Relaxed surfaces of BeAl2GeN4 (I-42m)

Miller indices refer to the conventional cell with roughly a = 4.3 Å, c = 8.6 Å. A slab's termination, or an adsorbate's site, needn't be the most stable one. Unless it was free, the lattice is the bulk crystal's, which may come from another functional.

A (110) slab (8 Al, 4 Be, 4 Ge and 16 N atoms), relaxed in r2SCAN with the first 16 atoms held:
32
Lattice="5.257 0 0 -1.766 4.9515 0 0 0 24.5603" pbc="T T F"
Ge 0 0 9.989
N 1.748 0.668 9.989
Be 1.745 2.476 9.989
N 3.449 3.081 9.989
Al 2.629 0 11.504
N 4.404 0.601 11.542
Al -0.883 2.476 11.504
N 0.892 3.077 11.466
Be 0 0 13.018
N 1.704 0.605 13.018
Ge 1.745 2.476 13.018
N 3.493 3.143 13.018
Al 2.629 0 14.533
N 4.404 0.601 14.495
Al -0.883 2.476 14.533
N 0.892 3.077 14.571
N 1.615 0.631 6.975
N 3.439 3.218 6.975
Ge 1.892 2.373 7.171
Be -1.628 4.854 7.222
Al 2.622 0.007 8.418
N 4.389 0.612 8.433
Al 4.366 2.479 8.418
N 0.852 3.106 8.505
N 1.748 0.671 16.084
Be 1.75 2.473 16.147
N 3.446 3.08 16.084
Ge -1.754 4.943 16.062
Al -0.699 2.387 17.405
Al 1.008 4.808 17.405
N 4.383 0.616 17.566
N 0.911 3.064 17.556

A (102) slab (14 Al, 7 Be, 7 Ge and 28 N atoms), relaxed in r2SCAN:
56
Lattice="4.2839 0 0 0 12.1346 0 0 0 23.1018" pbc="T T F"
N 1.098 1.5 6.972
N 0.977 4.55 6.99
N 0.997 7.679 7.029
N 0.938 10.542 7.038
Al 0.148 12.1 7.142
Ge 0.183 2.967 7.215
Al 0.134 6.143 7.183
Be 0.211 9.129 7.255
Al 2.121 10.621 8.415
N 3.148 0.078 8.494
Be 2.151 1.499 8.507
N 3.14 2.991 8.502
Al 2.127 4.569 8.495
N 3.181 6.085 8.53
Ge 2.115 7.631 8.471
N 3.227 9.108 8.487
N 1.074 1.531 9.984
N 1.025 4.601 10.031
N 1.024 7.555 10.042
Al 4.273 9.128 10.043
Ge 4.268 12.126 10.029
Al 4.264 3.043 10.063
Be 4.279 6.105 10.053
N 1.106 10.638 10.072
N 3.212 6.086 11.504
Al 2.118 7.622 11.549
N 3.172 12.115 11.538
Al 2.118 1.523 11.553
N 3.212 3.059 11.598
Ge 2.118 4.573 11.551
N 3.172 9.165 11.564
Be 2.118 10.64 11.551
Be 4.279 3.041 13.049
Al 4.264 6.103 13.038
N 1.106 10.642 13.03
Al 4.273 0.017 13.059
N 1.024 1.591 13.059
N 1.025 4.544 13.071
N 1.074 7.614 13.118
Ge 4.268 9.154 13.073
N 3.227 0.037 14.615
Ge 2.115 1.514 14.631
N 3.181 3.061 14.571
Al 2.127 4.577 14.607
N 3.14 6.154 14.6
Be 2.151 7.646 14.595
N 3.148 9.068 14.608
Al 2.121 10.659 14.686
Be 0.211 0.016 15.847
Al 0.134 3.002 15.919
Ge 0.183 6.178 15.887
Al 0.148 9.18 15.96
N 0.997 1.466 16.073
N 0.977 4.596 16.111
N 1.098 7.645 16.129
N 0.938 10.738 16.063

A (111) slab (16 Al, 8 Be, 8 Ge and 32 N atoms), relaxed in r2SCAN with the first 24 atoms held:
64
Lattice="6.0584 0 0 -3.0292 9.1113 0 0 0 25.0365" pbc="T T F"
Al 1.515 0.515 10.531
Al 4.544 0.515 10.531
N 3.029 1.544 10.934
N 0 1.57 10.862
Ge 0 7.097 11.245
Be 3.029 7.097 11.245
N -1.553 8.082 11.592
N 1.553 8.082 11.592
Al -1.515 4.568 11.96
Al 1.515 4.568 11.96
N 3.029 5.622 12.291
N 0 5.596 12.363
Ge 0 2.038 12.674
Be 3.029 2.038 12.674
N 1.553 3.022 13.021
N 4.506 3.022 13.021
Al -1.515 8.62 13.388
Al 1.515 8.62 13.388
N 3.029 0.563 13.719
N 0 0.537 13.791
Be 0 6.09 14.102
Ge 3.029 6.09 14.102
N -1.476 7.074 14.449
N 1.476 7.074 14.449
N 0 2.255 7.132
Ge 0 4.101 7.077
Be 3.029 4.127 7.243
N -1.566 4.883 7.281
N 1.566 4.883 7.281
Al 1.52 1.523 7.768
Al 4.538 1.523 7.768
N 3.029 2.549 7.912
Ge 3.029 7.959 8.006
Be 0 8.224 8.732
N -1.442 9.094 8.694
N 1.442 9.094 8.694
Al -1.519 5.623 9.014
Al 1.519 5.623 9.014
N 3.029 6.6 9.428
N 0 6.662 9.369
Ge 3.029 3.042 9.876
N 1.449 4.013 10.105
N 4.609 4.013 10.105
Be 0 3.126 10.211
Al 1.495 3.577 14.851
Al 4.563 3.577 14.851
N 3.029 4.53 15.002
N 0 4.634 15.133
Be 0 1.038 15.632
Ge 3.029 0.991 15.593
N 1.486 2.013 15.915
N 4.573 2.013 15.915
Al -1.522 7.622 16.346
Al 1.522 7.622 16.346
N 3.029 8.66 16.347
N 0 8.61 16.584
Ge 0 5.137 17.075
N -1.595 6.014 17.276
N 1.595 6.014 17.276
Al 1.548 2.816 17.599
Al 4.511 2.816 17.599
Be 3.029 5.19 17.634
N 0 3.551 18.024
N 3.029 3.586 18.119

A (213) slab (28 Al, 14 Be, 14 Ge and 56 N atoms), relaxed in r2SCAN with the first 42 atoms held:
112
Lattice="5.257 0 0 -1.766 18.8376 0 0 0 25.0672" pbc="T T F"
Ge 3.512 5.195 10.543
Ge 0 14.613 10.543
N 4.365 3.538 10.715
N 0.853 12.957 10.715
Al 0.883 6.656 10.941
Al 2.629 16.075 10.941
N 1.764 5.019 11.187
N 3.509 14.438 11.187
Be 3.512 8.117 11.339
Be 0 17.536 11.339
N 4.365 6.535 11.532
N 0.853 15.953 11.532
Al 4.395 0.16 11.737
Al 0.883 9.579 11.737
N 1.808 7.958 11.923
N 3.553 17.377 11.923
Ge 1.766 1.621 12.135
Ge 3.512 11.04 12.135
N 4.365 9.384 12.308
N 0.853 18.803 12.308
Al 4.395 3.083 12.534
Al 0.883 12.501 12.534
N 0.018 1.446 12.78
N 1.764 10.865 12.78
Be 1.766 4.544 12.932
Be 3.512 13.963 12.932
N 2.619 2.961 13.124
N -0.892 12.38 13.124
Al 4.395 6.005 13.33
Al 0.883 15.424 13.33
N 0.062 4.385 13.516
N 1.808 13.804 13.516
Ge 1.766 7.467 13.728
Ge 3.512 16.885 13.728
N 2.619 5.81 13.9
N -0.892 15.229 13.9
Al 4.395 8.928 14.126
Al 0.883 18.347 14.126
N 0.018 7.291 14.372
N 1.764 16.71 14.372
Be 0.021 0.97 14.524
Be 1.766 10.389 14.524
N 2.62 9.521 6.68
Ge 0.027 2.916 6.935
Ge 1.546 12.569 6.996
Al 2.613 1.193 7.136
N 1.458 18.359 7.125
N 2.582 10.387 7.41
N 0.892 1.403 7.547
N 3.539 2.655 7.878
Al 2.662 4.209 7.971
N 0.077 12.164 8.004
Al -0.863 13.663 8.002
N 0.901 4.344 8.336
N 2.608 13.741 8.308
Be 0.098 5.742 8.481
Be 1.804 15.199 8.458
N 3.63 5.673 8.649
Ge -0.012 8.845 8.614
N 0.091 15.136 8.643
Al -0.818 16.761 8.66
Al 2.663 7.246 8.76
Ge 1.721 18.173 8.862
N 0.886 7.073 9.091
N 2.649 16.494 9.076
Al 0.848 0.845 9.287
Al 2.64 10.181 9.479
N 3.521 8.578 9.614
Be 3.509 2.19 9.727
Be 0.05 11.654 9.695
N -0.014 18.025 9.656
N 4.351 0.666 9.922
N 0.865 10.106 9.913
Al 0.88 3.701 10.113
Al 2.611 13.138 10.14
N 1.814 2.113 10.325
N 3.565 11.539 10.299
N -0.893 18.257 14.704
N 2.619 8.758 14.762
Al 2.669 2.392 14.908
Al -0.841 11.821 14.918
N 3.608 0.83 15.101
N 0.087 10.189 15.12
Ge 0.083 3.976 15.356
Ge 1.853 13.407 15.351
N 2.643 11.668 15.487
N 0.922 2.35 15.568
Al 2.665 5.415 15.828
Al -0.886 14.803 15.817
N 3.546 3.765 15.95
Be 0.02 6.915 15.872
N 0.044 13.13 15.926
N 0.85 5.367 16.371
N 2.646 14.609 16.383
Be 1.799 16.121 16.444
N 0.145 16.093 16.541
Al -0.841 17.617 16.598
N 3.718 6.646 16.732
Al 2.666 8.188 16.657
Ge 3.517 0.194 16.999
Ge -0.014 9.667 17.004
N 2.646 17.476 17.032
N 0.83 7.963 17.107
Al 0.719 1.509 17.22
Be 3.78 2.912 17.242
Al 2.491 10.975 17.185
Be 0.332 12.397 17.264
N 1.795 0.162 17.493
N 3.517 9.566 17.526
Al -0.018 6.394 17.805
N 4.328 1.684 17.888
N 0.83 11.083 17.865

A (110) slab (16 Al, 8 Be, 8 Ge and 32 N atoms), relaxed in r2SCAN:
64
Lattice="6.0584 0 0 0 8.593 0 0 0 26.0368" pbc="T T F"
N 1.576 3.389 7.027
N 4.482 3.389 7.027
Ge 0 4.173 7.099
Be 3.029 4.123 7.221
N 0 5.922 7.713
Al 1.554 2.003 8.309
Al 4.504 2.003 8.309
N 3.029 5.439 8.376
N 0 1.058 8.476
Al 1.53 6.505 8.477
Al 4.528 6.505 8.477
N 3.029 0.99 8.565
Be 3.029 0.044 9.897
Ge 0 0.044 9.951
N 1.464 3.269 9.971
N 4.594 3.269 9.971
Ge 3.029 4.278 10.008
N 1.522 7.527 9.978
N 4.537 7.527 9.978
Be 0 4.052 10.294
N 3.029 1.022 11.473
Al 1.525 2.119 11.482
Al 4.533 2.119 11.482
N 0 5.298 11.464
N 3.029 5.344 11.534
Al 1.508 6.43 11.499
Al 4.55 6.43 11.499
N 0 1.031 11.559
N 1.56 3.229 13.018
N 4.499 3.229 13.018
Be 3.029 4.287 13.028
N 1.469 7.525 13.019
N 4.589 7.525 13.019
Be 0 8.583 13.008
Ge 3.029 8.559 12.985
Ge 0 4.262 13.052
N 0 1.048 14.503
Al 1.521 2.133 14.538
Al 4.537 2.133 14.538
N 3.029 5.327 14.478
N 3.029 1.001 14.573
N 0 5.318 14.564
Al 1.504 6.415 14.555
Al 4.554 6.415 14.555
Be 3.029 8.349 15.742
Ge 0 8.574 16.029
N 1.508 3.23 16.059
N 4.551 3.23 16.059
Be 0 4.34 16.139
Ge 3.029 4.34 16.086
N 1.565 7.565 16.066
N 4.494 7.565 16.066
N 0 5.287 17.472
Al 1.499 2.208 17.56
Al 4.559 2.208 17.56
N 3.029 5.354 17.561
N 0 1.143 17.661
Al 1.475 6.3 17.728
Al 4.583 6.3 17.728
N 3.029 1.626 18.324
Be 0 8.42 18.815
Ge 3.029 8.469 18.937
N 1.453 7.685 19.01
N 4.605 7.685 19.01
